Trigonal CdScAsS from first principles

CdScAsS was modelled from CdInAsS (R3m; itself a constructed crystal) by replacing In by Sc.

HSE06: hybrid DFT (our DFT code), gave the structure
r2SCAN: meta-GGA DFT (our DFT code), relaxed for itself
RPA@r2SCAN: random-phase approximation (VASP), at the HSE06 geometry

Computing times, on virtual CPUs of a shared AMD EPYC server
Method | k-points | One run
HSE06 (our DFT code) | 8×8×8 | 40 s on 6 CPUs
r2SCAN (our DFT code) | 8×8×8 | 45 s on 1 CPU
mBJ (VASP) | 8×8×8 | not given
r2SCAN-L (VASP) | 8×8×8 | not given
sX-LDA (VASP) | 4×4×4 | not given
RPA@r2SCAN (VASP) | n/a | not given
One run is the wall time to compute the 4-atom cell from scratch, at fixed geometry with those k-points, plus any analysis of its bands, orbitals and charges, which differs between methods. Semilocal runs correct the energies, forces and stresses of sX-LDA (VASP) for a coarse k-mesh, and a single run's time leaves them out. The RPA's time for a cell covers about twenty starts of its program, on the primitive cell and several k-meshes, which count as one run.

The formation energy's elemental references include the S8 molecule. The RPA's numerical error is about 5 meV per atom in a crystal with a clear gap and 15 in one without, or at times three times that, so it doesn't resolve smaller differences.

{"space_group": "R3m (No. 160, hexagonal axes)", "abc_angstrom": [4.253, 4.253, 20.696], "angles": [90, 90, 120], "sites": [["S", "3a", 0, 0, 0.6225], ["As", "3a", 0, 0, 0.1269], ["Cd", "3a", 0, 0, 0.001], ["Sc", "3a", 0, 0, 0.5029]]}

Sc has 3 As at 2.61 and 1 S at 2.47 Å; Cd has 1 As at 2.61 and 3 S at 2.63 Å.

Band gap (eV): HSE06 gives 2.21, r2SCAN gives 1.80
Formation energy (eV/atom): HSE06 gives −0.985, r2SCAN gives −1.017, RPA@r2SCAN gives −0.941
Volume per atom (Å³): HSE06 gives 27.01, r2SCAN gives 26.87
Harmonic-mean electron mass (m_e): r2SCAN gives 0.261
Harmonic-mean hole mass (m_e): r2SCAN gives 1.63

In HSE06 the gap is indirect. All-electron LDA in the program FLEUR disagrees on the band gap, giving 1.09 eV.

At 0 K, HSE06 finds no imaginary vibration at the zone centre.